Relaxed structures from a DFT study of an adlayer of atomic C on Ni(111)

They can include metastable forms and reference structures, such as a clean host or a free molecule. Learned potentials proposed many of the starting structures, and made any amorphous part.

A slab (CNi64, net moment 36.9 μB), relaxed in rev-vdW-DF2 with the first 32 atoms held:
65
Lattice="9.8909 0 0 -4.9455 8.5658 0 0 0 20" pbc="T T F"
Ni 0 0 6
Ni 2.473 0 6
Ni 4.946 0 6
Ni 7.418 0 6
Ni -1.236 2.141 6
Ni 1.236 2.141 6
Ni 3.709 2.141 6
Ni 6.182 2.141 6
Ni -2.473 4.283 6
Ni 0 4.283 6
Ni 2.473 4.283 6
Ni 4.946 4.283 6
Ni -3.709 6.424 6
Ni -1.236 6.424 6
Ni 1.236 6.424 6
Ni 3.709 6.424 6
Ni 0 1.428 8.019
Ni 2.473 1.428 8.019
Ni 4.946 1.428 8.019
Ni 7.418 1.428 8.019
Ni -1.236 3.569 8.019
Ni 1.236 3.569 8.019
Ni 3.709 3.569 8.019
Ni 6.182 3.569 8.019
Ni -2.473 5.71 8.019
Ni 0 5.71 8.019
Ni 2.473 5.71 8.019
Ni 4.946 5.71 8.019
Ni -3.709 7.852 8.019
Ni -1.236 7.852 8.019
Ni 1.236 7.852 8.019
Ni 3.709 7.852 8.019
Ni 1.236 0.711 10.041
Ni 3.678 0.69 10.04
Ni 6.225 0.689 10.038
Ni 8.666 0.71 10.041
Ni 0.004 2.854 10.027
Ni 2.458 2.864 10.039
Ni 4.951 2.894 10.04
Ni 7.442 2.863 10.04
Ni -1.23 4.993 10.028
Ni 1.239 4.993 10.027
Ni 3.712 4.999 10.041
Ni 6.189 5 10.041
Ni -2.471 7.13 10.041
Ni 0.005 7.113 10.04
Ni 2.482 7.13 10.041
Ni 4.951 7.135 10.036
C 4.953 1.423 11.215
Ni -1.211 2.134 12.034
Ni 1.222 2.136 12.034
Ni -2.459 4.299 12.036
Ni 0.006 4.279 12.029
Ni 2.47 4.298 12.034
Ni -3.705 6.422 12.046
Ni -1.243 6.405 12.036
Ni 1.256 6.406 12.034
Ni 3.718 6.422 12.045
Ni -4.939 8.559 12.045
Ni 4.952 4.326 12.067
Ni -2.507 8.539 12.067
Ni 2.521 8.538 12.068
Ni 3.63 2.187 12.213
Ni 6.272 2.189 12.211
Ni 0.004 8.464 12.211

A slab (CNi64, net moment 37.8 μB), relaxed in rev-vdW-DF2 with the first 32 atoms held:
65
Lattice="9.8909 0 0 -4.9455 8.5658 0 0 0 20" pbc="T T F"
Ni 0 0 6
Ni 2.473 0 6
Ni 4.946 0 6
Ni 7.418 0 6
Ni -1.236 2.141 6
Ni 1.236 2.141 6
Ni 3.709 2.141 6
Ni 6.182 2.141 6
Ni -2.473 4.283 6
Ni 0 4.283 6
Ni 2.473 4.283 6
Ni 4.946 4.283 6
Ni -3.709 6.424 6
Ni -1.236 6.424 6
Ni 1.236 6.424 6
Ni 3.709 6.424 6
Ni 0 1.428 8.019
Ni 2.473 1.428 8.019
Ni 4.946 1.428 8.019
Ni 7.418 1.428 8.019
Ni -1.236 3.569 8.019
Ni 1.236 3.569 8.019
Ni 3.709 3.569 8.019
Ni 6.182 3.569 8.019
Ni -2.473 5.71 8.019
Ni 0 5.71 8.019
Ni 2.473 5.71 8.019
Ni 4.946 5.71 8.019
Ni -3.709 7.852 8.019
Ni -1.236 7.852 8.019
Ni 1.236 7.852 8.019
Ni 3.709 7.852 8.019
Ni 1.246 0.714 10.039
Ni 3.713 0.711 10.015
Ni 6.181 0.711 10.039
Ni 8.659 0.711 10.028
Ni 2.478 2.847 10.039
Ni 4.948 2.847 10.039
Ni 0.006 2.852 10.027
Ni 7.42 2.852 10.028
Ni -1.232 4.997 10.027
Ni 1.241 4.994 10.028
Ni 3.714 4.99 10.033
Ni 6.186 4.994 10.029
Ni -2.464 7.14 10.039
Ni 0.002 7.141 10.039
Ni 2.475 7.137 10.033
Ni 4.953 7.138 10.033
Ni -1.231 2.14 12.026
Ni 1.208 2.158 12.026
Ni 6.222 2.156 12.027
Ni -2.466 4.279 12.027
Ni 0.005 4.279 12.026
Ni 2.469 4.298 12.032
Ni 4.96 4.299 12.034
Ni -1.229 6.382 12.026
Ni 1.256 6.406 12.033
Ni 3.715 6.421 12.032
Ni 6.176 6.404 12.034
Ni 2.499 8.558 12.032
Ni 4.931 8.561 12.032
Ni 3.717 2.211 12.098
Ni -2.527 8.524 12.099
Ni 0.064 8.529 12.1
C 3.71 0.714 13.018

A slab (C4Ni64, net moment 28 μB), relaxed in rev-vdW-DF2 with the first 32 atoms held:
68
Lattice="9.8909 0 0 -4.9455 8.5658 0 0 0 20" pbc="T T F"
Ni 0 0 6
Ni 2.473 0 6
Ni 4.946 0 6
Ni 7.418 0 6
Ni -1.236 2.141 6
Ni 1.236 2.141 6
Ni 3.709 2.141 6
Ni 6.182 2.141 6
Ni -2.473 4.283 6
Ni 0 4.283 6
Ni 2.473 4.283 6
Ni 4.946 4.283 6
Ni -3.709 6.424 6
Ni -1.236 6.424 6
Ni 1.236 6.424 6
Ni 3.709 6.424 6
Ni 0 1.428 8.019
Ni 2.473 1.428 8.019
Ni 4.946 1.428 8.019
Ni 7.418 1.428 8.019
Ni -1.236 3.569 8.019
Ni 1.236 3.569 8.019
Ni 3.709 3.569 8.019
Ni 6.182 3.569 8.019
Ni -2.473 5.71 8.019
Ni 0 5.71 8.019
Ni 2.473 5.71 8.019
Ni 4.946 5.71 8.019
Ni -3.709 7.852 8.019
Ni -1.236 7.852 8.019
Ni 1.236 7.852 8.019
Ni 3.709 7.852 8.019
Ni 1.198 0.691 10.045
Ni 6.234 0.7 10.047
Ni -1.262 4.981 10.041
Ni 1.277 4.976 10.045
Ni 4.979 7.109 10.049
Ni 3.713 0.701 10.088
Ni 8.662 0.755 10.057
Ni -0.011 2.852 10.067
Ni 2.463 2.888 10.052
Ni 4.976 2.886 10.058
Ni 7.439 2.871 10.066
Ni 3.722 4.972 10.071
Ni 6.188 4.994 10.056
Ni -2.487 7.121 10.063
Ni 2.463 7.114 10.057
Ni 0.003 7.172 10.054
C 2.374 1.451 11.245
C 0.028 5.725 11.209
C 3.715 7.858 11.226
C 5.065 1.427 11.262
Ni -1.245 2.163 12.105
Ni 2.491 4.285 12.122
Ni 4.959 4.306 12.096
Ni 7.392 4.287 12.092
Ni 6.186 6.387 12.096
Ni -0.032 4.224 12.242
Ni 3.719 6.334 12.242
Ni -1.308 6.43 12.241
Ni 0.02 0.014 12.331
Ni 7.389 0.028 12.311
Ni 1.145 2.175 12.335
Ni 3.712 2.181 12.327
Ni 6.279 2.211 12.328
Ni 1.28 6.428 12.32
Ni -2.52 8.485 12.251
Ni 0 8.513 12.324

A slab (C4Ni64, net moment 29.4 μB), relaxed in rev-vdW-DF2 with the first 32 atoms held:
68
Lattice="9.8909 0 0 -4.9455 8.5658 0 0 0 20" pbc="T T F"
Ni 0 0 6
Ni 2.473 0 6
Ni 4.946 0 6
Ni 7.418 0 6
Ni -1.236 2.141 6
Ni 1.236 2.141 6
Ni 3.709 2.141 6
Ni 6.182 2.141 6
Ni -2.473 4.283 6
Ni 0 4.283 6
Ni 2.473 4.283 6
Ni 4.946 4.283 6
Ni -3.709 6.424 6
Ni -1.236 6.424 6
Ni 1.236 6.424 6
Ni 3.709 6.424 6
Ni 0 1.428 8.019
Ni 2.473 1.428 8.019
Ni 4.946 1.428 8.019
Ni 7.418 1.428 8.019
Ni -1.236 3.569 8.019
Ni 1.236 3.569 8.019
Ni 3.709 3.569 8.019
Ni 6.182 3.569 8.019
Ni -2.473 5.71 8.019
Ni 0 5.71 8.019
Ni 2.473 5.71 8.019
Ni 4.946 5.71 8.019
Ni -3.709 7.852 8.019
Ni -1.236 7.852 8.019
Ni 1.236 7.852 8.019
Ni 3.709 7.852 8.019
Ni 1.257 0.719 10.042
Ni 8.665 0.751 10.046
Ni 0.012 2.833 10.047
Ni 2.475 2.856 10.045
Ni 4.963 2.895 10.045
Ni 4.989 7.113 10.028
Ni 3.69 0.702 10.051
Ni 6.223 0.707 10.058
Ni 7.445 2.868 10.052
Ni -1.262 4.974 10.054
Ni 1.265 4.958 10.066
Ni 3.718 4.975 10.051
Ni 6.189 4.995 10.052
Ni -2.482 7.141 10.055
Ni 2.46 7.112 10.054
Ni 0.006 7.163 10.06
C 4.971 1.432 11.233
C 0.006 5.71 11.231
C 3.73 7.849 11.211
Ni 1.296 2.123 12.035
Ni 2.513 4.257 12.084
Ni 4.956 4.317 12.071
Ni -3.702 6.433 12.075
Ni -2.475 8.562 12.075
Ni 0.099 0.027 12.237
Ni -1.178 2.082 12.165
Ni 7.355 4.351 12.155
Ni 3.721 6.335 12.235
Ni -1.306 6.489 12.231
Ni 7.4 0 12.295
Ni 3.665 2.184 12.255
Ni 6.268 2.191 12.261
Ni 0.026 4.194 12.339
Ni 1.285 6.416 12.312
Ni 0.002 8.53 12.309
C -1.42 3.482 13.174

A slab (C4Ni64, net moment 28.6 μB), relaxed in rev-vdW-DF2 with the first 32 atoms held:
68
Lattice="9.8909 0 0 -4.9455 8.5658 0 0 0 20" pbc="T T F"
Ni 0 0 6
Ni 2.473 0 6
Ni 4.946 0 6
Ni 7.418 0 6
Ni -1.236 2.141 6
Ni 1.236 2.141 6
Ni 3.709 2.141 6
Ni 6.182 2.141 6
Ni -2.473 4.283 6
Ni 0 4.283 6
Ni 2.473 4.283 6
Ni 4.946 4.283 6
Ni -3.709 6.424 6
Ni -1.236 6.424 6
Ni 1.236 6.424 6
Ni 3.709 6.424 6
Ni 0 1.428 8.019
Ni 2.473 1.428 8.019
Ni 4.946 1.428 8.019
Ni 7.418 1.428 8.019
Ni -1.236 3.569 8.019
Ni 1.236 3.569 8.019
Ni 3.709 3.569 8.019
Ni 6.182 3.569 8.019
Ni -2.473 5.71 8.019
Ni 0 5.71 8.019
Ni 2.473 5.71 8.019
Ni 4.946 5.71 8.019
Ni -3.709 7.852 8.019
Ni -1.236 7.852 8.019
Ni 1.236 7.852 8.019
Ni 3.709 7.852 8.019
Ni 3.747 0.685 10.039
Ni 8.661 0.711 10.035
Ni 7.459 2.824 10.046
Ni -1.22 4.999 10.044
Ni 1.206 4.978 10.042
Ni 6.193 5.031 10.044
Ni -2.468 7.123 10.046
Ni -0.003 7.141 10.044
Ni 2.486 7.178 10.05
Ni 1.201 0.695 10.053
Ni 6.195 0.694 10.066
Ni 4.932 2.831 10.057
Ni -0.01 2.854 10.063
Ni 2.472 2.88 10.056
Ni 3.745 4.983 10.053
Ni 4.961 7.148 10.066
C 2.485 1.417 11.22
C 6.195 3.567 11.221
C 2.476 5.705 11.216
Ni -1.223 6.421 12.045
Ni -1.21 2.203 12.142
Ni -0.002 4.294 12.08
Ni -3.678 6.423 12.083
Ni -4.895 8.519 12.148
Ni 0.001 8.539 12.082
Ni 2.423 8.538 12.146
Ni 6.168 2.062 12.249
Ni -2.391 4.344 12.234
Ni 1.16 6.45 12.242
Ni -2.45 8.468 12.238
Ni 3.752 2.146 12.305
Ni 1.2 2.19 12.258
Ni 2.474 4.247 12.308
Ni 4.937 4.301 12.315
Ni 3.793 6.43 12.25
C 8.658 0.718 13.076

A slab (C6Ni64, net moment 24.7 μB), relaxed in rev-vdW-DF2 with the first 32 atoms held:
70
Lattice="9.8909 0 0 -4.9455 8.5658 0 0 0 20" pbc="T T F"
Ni 0 0 6
Ni 2.473 0 6
Ni 4.946 0 6
Ni 7.418 0 6
Ni -1.236 2.141 6
Ni 1.236 2.141 6
Ni 3.709 2.141 6
Ni 6.182 2.141 6
Ni -2.473 4.283 6
Ni 0 4.283 6
Ni 2.473 4.283 6
Ni 4.946 4.283 6
Ni -3.709 6.424 6
Ni -1.236 6.424 6
Ni 1.236 6.424 6
Ni 3.709 6.424 6
Ni 0 1.428 8.019
Ni 2.473 1.428 8.019
Ni 4.946 1.428 8.019
Ni 7.418 1.428 8.019
Ni -1.236 3.569 8.019
Ni 1.236 3.569 8.019
Ni 3.709 3.569 8.019
Ni 6.182 3.569 8.019
Ni -2.473 5.71 8.019
Ni 0 5.71 8.019
Ni 2.473 5.71 8.019
Ni 4.946 5.71 8.019
Ni -3.709 7.852 8.019
Ni -1.236 7.852 8.019
Ni 1.236 7.852 8.019
Ni 3.709 7.852 8.019
Ni 6.24 0.692 10.045
Ni 8.664 0.715 10.01
Ni -0.006 2.839 10.043
Ni -1.308 4.971 10.031
Ni 3.748 4.971 10.034
Ni 6.165 5.03 10.041
Ni 1.217 0.71 10.073
Ni 3.763 0.716 10.115
Ni 2.475 2.89 10.053
Ni 5.016 2.891 10.091
Ni 7.453 2.862 10.07
Ni 1.204 4.959 10.121
Ni -0.011 7.147 10.08
Ni 2.494 7.127 10.093
Ni -2.487 7.152 10.058
Ni 4.957 7.166 10.064
C 2.433 1.477 11.245
C 5.194 1.476 11.325
C 2.555 5.635 11.278
C -0.149 5.68 11.272
C 4.045 8.113 11.442
Ni 8.818 1.853 12.074
Ni 4.898 4.389 12.105
Ni -3.779 6.567 12.072
Ni 7.221 4.565 12.154
Ni 2.401 8.54 12.199
Ni 2.424 0.01 12.326
Ni 3.786 2.214 12.323
Ni -0.226 4.123 12.326
Ni -1.366 6.551 12.264
Ni -0.008 8.56 12.343
Ni 1.231 2.161 12.385
Ni 2.432 4.232 12.398
Ni 1.172 6.389 12.356
Ni 3.739 6.481 12.395
Ni 6.391 2.322 12.462
C -1.811 3.221 12.845
Ni -4.846 8.551 12.876

A slab (C6Ni64, net moment 23.6 μB), relaxed in rev-vdW-DF2 with the first 32 atoms held:
70
Lattice="9.8909 0 0 -4.9455 8.5658 0 0 0 20" pbc="T T F"
Ni 0 0 6
Ni 2.473 0 6
Ni 4.946 0 6
Ni 7.418 0 6
Ni -1.236 2.141 6
Ni 1.236 2.141 6
Ni 3.709 2.141 6
Ni 6.182 2.141 6
Ni -2.473 4.283 6
Ni 0 4.283 6
Ni 2.473 4.283 6
Ni 4.946 4.283 6
Ni -3.709 6.424 6
Ni -1.236 6.424 6
Ni 1.236 6.424 6
Ni 3.709 6.424 6
Ni 0 1.428 8.019
Ni 2.473 1.428 8.019
Ni 4.946 1.428 8.019
Ni 7.418 1.428 8.019
Ni -1.236 3.569 8.019
Ni 1.236 3.569 8.019
Ni 3.709 3.569 8.019
Ni 6.182 3.569 8.019
Ni -2.473 5.71 8.019
Ni 0 5.71 8.019
Ni 2.473 5.71 8.019
Ni 4.946 5.71 8.019
Ni -3.709 7.852 8.019
Ni -1.236 7.852 8.019
Ni 1.236 7.852 8.019
Ni 3.709 7.852 8.019
Ni 1.198 0.693 10.042
Ni -1.297 4.973 10.045
Ni 3.765 4.964 10.048
Ni 6.187 4.998 10.035
Ni 3.72 0.705 10.083
Ni 6.241 0.684 10.053
Ni 8.663 0.756 10.054
Ni -0.023 2.851 10.068
Ni 2.46 2.893 10.061
Ni 4.991 2.878 10.07
Ni 7.427 2.863 10.073
Ni 1.229 4.977 10.097
Ni -2.48 7.121 10.076
Ni 2.503 7.118 10.125
Ni 4.988 7.127 10.07
Ni -0.011 7.163 10.059
C 2.375 1.459 11.227
C -0.13 5.746 11.246
C 5.078 1.431 11.26
C 2.572 5.537 11.32
C 3.809 7.945 11.289
Ni 8.65 2.134 12.103
Ni -3.716 6.477 12.146
Ni 7.425 4.237 12.152
Ni 4.866 4.253 12.172
Ni 7.396 0.033 12.336
Ni 3.699 2.133 12.349
Ni 1.138 2.167 12.327
Ni -0.062 4.21 12.255
Ni -2.513 8.52 12.266
Ni 0 8.511 12.317
Ni 6.267 2.167 12.378
Ni 1.221 6.407 12.351
Ni 3.734 6.438 12.442
Ni -1.321 6.45 12.386
Ni 0.034 0.054 12.471
Ni 2.425 4.2 12.507
C 6.151 5.003 13.1

A slab (C6Ni64, net moment 25.1 μB), relaxed in rev-vdW-DF2 with the first 32 atoms held:
70
Lattice="9.8909 0 0 -4.9455 8.5658 0 0 0 20" pbc="T T F"
Ni 0 0 6
Ni 2.473 0 6
Ni 4.946 0 6
Ni 7.418 0 6
Ni -1.236 2.141 6
Ni 1.236 2.141 6
Ni 3.709 2.141 6
Ni 6.182 2.141 6
Ni -2.473 4.283 6
Ni 0 4.283 6
Ni 2.473 4.283 6
Ni 4.946 4.283 6
Ni -3.709 6.424 6
Ni -1.236 6.424 6
Ni 1.236 6.424 6
Ni 3.709 6.424 6
Ni 0 1.428 8.019
Ni 2.473 1.428 8.019
Ni 4.946 1.428 8.019
Ni 7.418 1.428 8.019
Ni -1.236 3.569 8.019
Ni 1.236 3.569 8.019
Ni 3.709 3.569 8.019
Ni 6.182 3.569 8.019
Ni -2.473 5.71 8.019
Ni 0 5.71 8.019
Ni 2.473 5.71 8.019
Ni 4.946 5.71 8.019
Ni -3.709 7.852 8.019
Ni -1.236 7.852 8.019
Ni 1.236 7.852 8.019
Ni 3.709 7.852 8.019
Ni 1.183 0.706 10.046
Ni 8.661 0.721 10.049
Ni 7.425 2.831 10.022
Ni -0.001 2.862 10.014
Ni 6.186 5.003 10.044
Ni -2.494 7.14 10.047
Ni -0.006 7.195 10.04
Ni 3.703 0.697 10.073
Ni 6.18 0.698 10.055
Ni 4.944 2.813 10.111
Ni 2.477 2.881 10.07
Ni -1.271 4.973 10.067
Ni 1.269 5.005 10.113
Ni 3.757 4.988 10.062
Ni 2.529 7.179 10.064
Ni 4.973 7.157 10.051
C -0.085 5.77 11.229
C 2.435 1.414 11.254
C 6.233 3.561 11.277
C 2.66 5.774 11.314
Ni -1.245 2.354 12.019
Ni 7.314 0.03 12.096
Ni 4.859 0.053 12.104
Ni 6.216 6.315 12.061
Ni 1.121 2.26 12.21
Ni 4.866 4.295 12.249
Ni 3.678 2.155 12.345
Ni -0.039 4.337 12.335
Ni 2.459 4.292 12.34
Ni -1.333 6.546 12.269
Ni 1.24 6.51 12.317
Ni -2.473 4.351 12.418
Ni 3.85 6.708 12.414
Ni -2.842 8.514 12.354
Ni 6.183 2.095 12.456
C 5.416 7.682 12.816
C 7.765 1.342 13.186
Ni 9.507 0.596 13.288

A slab (C6Ni64, net moment 25.6 μB), relaxed in rev-vdW-DF2 with the first 32 atoms held:
70
Lattice="9.8909 0 0 -4.9455 8.5658 0 0 0 20" pbc="T T F"
Ni 0 0 6
Ni 2.473 0 6
Ni 4.946 0 6
Ni 7.418 0 6
Ni -1.236 2.141 6
Ni 1.236 2.141 6
Ni 3.709 2.141 6
Ni 6.182 2.141 6
Ni -2.473 4.283 6
Ni 0 4.283 6
Ni 2.473 4.283 6
Ni 4.946 4.283 6
Ni -3.709 6.424 6
Ni -1.236 6.424 6
Ni 1.236 6.424 6
Ni 3.709 6.424 6
Ni 0 1.428 8.019
Ni 2.473 1.428 8.019
Ni 4.946 1.428 8.019
Ni 7.418 1.428 8.019
Ni -1.236 3.569 8.019
Ni 1.236 3.569 8.019
Ni 3.709 3.569 8.019
Ni 6.182 3.569 8.019
Ni -2.473 5.71 8.019
Ni 0 5.71 8.019
Ni 2.473 5.71 8.019
Ni 4.946 5.71 8.019
Ni -3.709 7.852 8.019
Ni -1.236 7.852 8.019
Ni 1.236 7.852 8.019
Ni 3.709 7.852 8.019
Ni 3.744 0.677 10.008
Ni 8.639 0.743 10.015
Ni 5 2.894 10.011
Ni 7.425 2.865 10.026
Ni -1.275 4.971 10.033
Ni 3.756 4.967 10.032
Ni 6.17 5.015 10.017
Ni -0.012 7.111 10.031
Ni 1.24 0.715 10.086
Ni -0.014 2.83 10.054
Ni 2.499 2.873 10.066
Ni 1.186 4.946 10.147
Ni -2.476 7.112 10.066
Ni 2.47 7.133 10.149
Ni 4.979 7.163 10.069
Ni 6.156 0.777 10.208
C 2.601 1.457 11.268
C 2.546 5.534 11.297
C -0.216 5.764 11.347
C 3.802 7.99 11.31
Ni -2.538 4.407 12.02
C 5.856 1.21 12.056
Ni -1.14 1.984 12.091
Ni 4.148 2.062 12.143
Ni 5.014 4.295 12.082
Ni 6.174 6.424 12.085
Ni -0.066 8.266 12.107
Ni 1.234 2.096 12.248
Ni -2.469 8.45 12.195
Ni 7.31 0.021 12.344
Ni -0.11 4.135 12.381
Ni 2.584 4.08 12.356
Ni 1.235 6.261 12.409
Ni 3.78 6.405 12.356
Ni -4.858 8.53 12.506
Ni -1.363 6.365 12.602
Ni 6.523 2.525 13.098
C -1.644 3.327 13.121

A slab (C8Ni64, net moment 23.2 μB), relaxed in rev-vdW-DF2 with the first 32 atoms held:
72
Lattice="9.8909 0 0 -4.9455 8.5658 0 0 0 20" pbc="T T F"
Ni 0 0 6
Ni 2.473 0 6
Ni 4.946 0 6
Ni 7.418 0 6
Ni -1.236 2.141 6
Ni 1.236 2.141 6
Ni 3.709 2.141 6
Ni 6.182 2.141 6
Ni -2.473 4.283 6
Ni 0 4.283 6
Ni 2.473 4.283 6
Ni 4.946 4.283 6
Ni -3.709 6.424 6
Ni -1.236 6.424 6
Ni 1.236 6.424 6
Ni 3.709 6.424 6
Ni 0 1.428 8.019
Ni 2.473 1.428 8.019
Ni 4.946 1.428 8.019
Ni 7.418 1.428 8.019
Ni -1.236 3.569 8.019
Ni 1.236 3.569 8.019
Ni 3.709 3.569 8.019
Ni 6.182 3.569 8.019
Ni -2.473 5.71 8.019
Ni 0 5.71 8.019
Ni 2.473 5.71 8.019
Ni 4.946 5.71 8.019
Ni -3.709 7.852 8.019
Ni -1.236 7.852 8.019
Ni 1.236 7.852 8.019
Ni 3.709 7.852 8.019
Ni 8.706 0.696 10.032
Ni 3.688 0.755 9.972
Ni -0.071 2.835 10.011
Ni 7.393 2.839 10.032
Ni -0.013 7.127 9.959
Ni 6.19 0.635 10.136
Ni 1.258 0.667 10.061
Ni 4.936 2.824 10.091
Ni 2.434 2.859 10.072
Ni 1.227 4.999 10.09
Ni 3.755 4.972 10.072
Ni 6.193 4.974 10.058
Ni -1.301 5.075 10.053
Ni 5.017 7.093 10.083
Ni 2.547 7.17 10.061
Ni -2.403 7.219 10.632
C 1.069 3.478 11.291
C 2.545 5.742 11.267
C 6.33 3.598 11.385
C 2.502 0.554 11.531
C -0.735 6.281 11.505
C 6.19 0.025 11.967
Ni 8.544 2.329 12.044
Ni 3.535 2.033 12.11
Ni -0.539 8.319 12.054
Ni -0.254 4.503 12.164
Ni 6.127 5.908 12.242
Ni 1.177 6.66 12.183
Ni 1.078 1.924 12.305
Ni 6.03 1.858 12.261
Ni 4.777 4.005 12.304
Ni -4.449 8.14 12.261
Ni 3.018 8.496 12.312
Ni 2.337 4.244 12.378
Ni 3.829 6.251 12.378
C -0.493 0.999 12.768
Ni 7.262 4.008 12.912
Ni -1.567 6.327 13.162
Ni 2.527 0.179 13.421
C -3.21 7.151 13.367

A slab (C8Ni64, net moment 23.9 μB), relaxed in rev-vdW-DF2 with the first 32 atoms held:
72
Lattice="9.8909 0 0 -4.9455 8.5658 0 0 0 20" pbc="T T F"
Ni 0 0 6
Ni 2.473 0 6
Ni 4.946 0 6
Ni 7.418 0 6
Ni -1.236 2.141 6
Ni 1.236 2.141 6
Ni 3.709 2.141 6
Ni 6.182 2.141 6
Ni -2.473 4.283 6
Ni 0 4.283 6
Ni 2.473 4.283 6
Ni 4.946 4.283 6
Ni -3.709 6.424 6
Ni -1.236 6.424 6
Ni 1.236 6.424 6
Ni 3.709 6.424 6
Ni 0 1.428 8.019
Ni 2.473 1.428 8.019
Ni 4.946 1.428 8.019
Ni 7.418 1.428 8.019
Ni -1.236 3.569 8.019
Ni 1.236 3.569 8.019
Ni 3.709 3.569 8.019
Ni 6.182 3.569 8.019
Ni -2.473 5.71 8.019
Ni 0 5.71 8.019
Ni 2.473 5.71 8.019
Ni 4.946 5.71 8.019
Ni -3.709 7.852 8.019
Ni -1.236 7.852 8.019
Ni 1.236 7.852 8.019
Ni 3.709 7.852 8.019
Ni 3.683 0.7 10.003
Ni 8.632 0.667 10.03
Ni 2.534 2.821 10.05
Ni 4.977 2.887 9.999
Ni -1.231 5.037 10.039
Ni 6.154 5.072 9.986
Ni 0.003 7.09 9.971
Ni 1.282 0.644 10.071
Ni 6.119 0.739 10.119
Ni -0.041 2.776 10.103
Ni 7.425 2.889 10.068
Ni 1.245 4.929 10.076
Ni 3.748 5.005 10.051
Ni 2.454 7.142 10.084
Ni 4.979 7.166 10.108
Ni -2.398 7.121 10.707
C 1.255 3.421 11.283
C 2.498 5.721 11.301
C -0.836 6.192 11.546
C 2.577 0.412 11.586
C 4.002 8.246 11.624
C -1.666 3.05 11.765
C 5.631 0.976 11.951
Ni 4.976 4.268 12.001
Ni -2.559 4.661 12.009
Ni 4.061 2.015 12.103
Ni -0.472 8.159 12.069
Ni 1.565 1.891 12.232
Ni 0.962 6.228 12.22
Ni 2.166 8.43 12.218
Ni -0.845 1.483 12.296
Ni -0.17 4.042 12.294
Ni 2.574 4.188 12.348
Ni 3.832 6.489 12.278
Ni -4.127 8.087 12.343
Ni 6.561 2.434 12.39
Ni -1.534 6.339 13.294
Ni 2.74 0.231 13.54
Ni 5.848 5.839 13.524
C -3.077 7.263 13.761

A slab (C8Ni64, net moment 24 μB), relaxed in rev-vdW-DF2 with the first 32 atoms held:
72
Lattice="9.8909 0 0 -4.9455 8.5658 0 0 0 20" pbc="T T F"
Ni 0 0 6
Ni 2.473 0 6
Ni 4.946 0 6
Ni 7.418 0 6
Ni -1.236 2.141 6
Ni 1.236 2.141 6
Ni 3.709 2.141 6
Ni 6.182 2.141 6
Ni -2.473 4.283 6
Ni 0 4.283 6
Ni 2.473 4.283 6
Ni 4.946 4.283 6
Ni -3.709 6.424 6
Ni -1.236 6.424 6
Ni 1.236 6.424 6
Ni 3.709 6.424 6
Ni 0 1.428 8.019
Ni 2.473 1.428 8.019
Ni 4.946 1.428 8.019
Ni 7.418 1.428 8.019
Ni -1.236 3.569 8.019
Ni 1.236 3.569 8.019
Ni 3.709 3.569 8.019
Ni 6.182 3.569 8.019
Ni -2.473 5.71 8.019
Ni 0 5.71 8.019
Ni 2.473 5.71 8.019
Ni 4.946 5.71 8.019
Ni -3.709 7.852 8.019
Ni -1.236 7.852 8.019
Ni 1.236 7.852 8.019
Ni 3.709 7.852 8.019
Ni 3.681 0.71 10.025
Ni 6.126 0.704 10.006
Ni 4.938 2.848 10.02
Ni -1.209 5.024 10.047
Ni 6.19 5.003 10.025
Ni -0.023 7.128 9.999
Ni 2.453 7.23 10.032
Ni 5.004 7.151 10.028
Ni 1.275 0.685 10.119
Ni -0.044 2.818 10.076
Ni 2.495 2.831 10.138
Ni 7.434 2.8 10.094
Ni 1.269 5.022 10.057
Ni 3.741 5.042 10.055
Ni -2.461 7.105 10.108
Ni 8.674 0.662 10.256
C 1.164 3.582 11.246
C 6.14 3.474 11.276
C 2.596 5.861 11.274
C 2.526 1.088 11.502
C -0.655 6.123 11.531
Ni -0.409 8.289 12.015
Ni -2.387 4.42 12.078
Ni 6.089 6.376 12.082
C 8.657 0.267 12.172
Ni 3.941 2.174 12.207
Ni 4.873 4.424 12.184
Ni 1.112 6.472 12.205
Ni 3.722 6.934 12.224
Ni 6.86 0.19 12.304
Ni -1.185 2.103 12.254
Ni -0.084 4.397 12.305
Ni 0.537 0.08 12.435
Ni 1.371 2.249 12.444
Ni 2.503 4.387 12.358
C 5.296 1.085 12.873
Ni 6.341 2.521 12.88
Ni -1.601 6.465 13.083
Ni 2.731 0.405 13.329
C -3.166 7.478 13.291
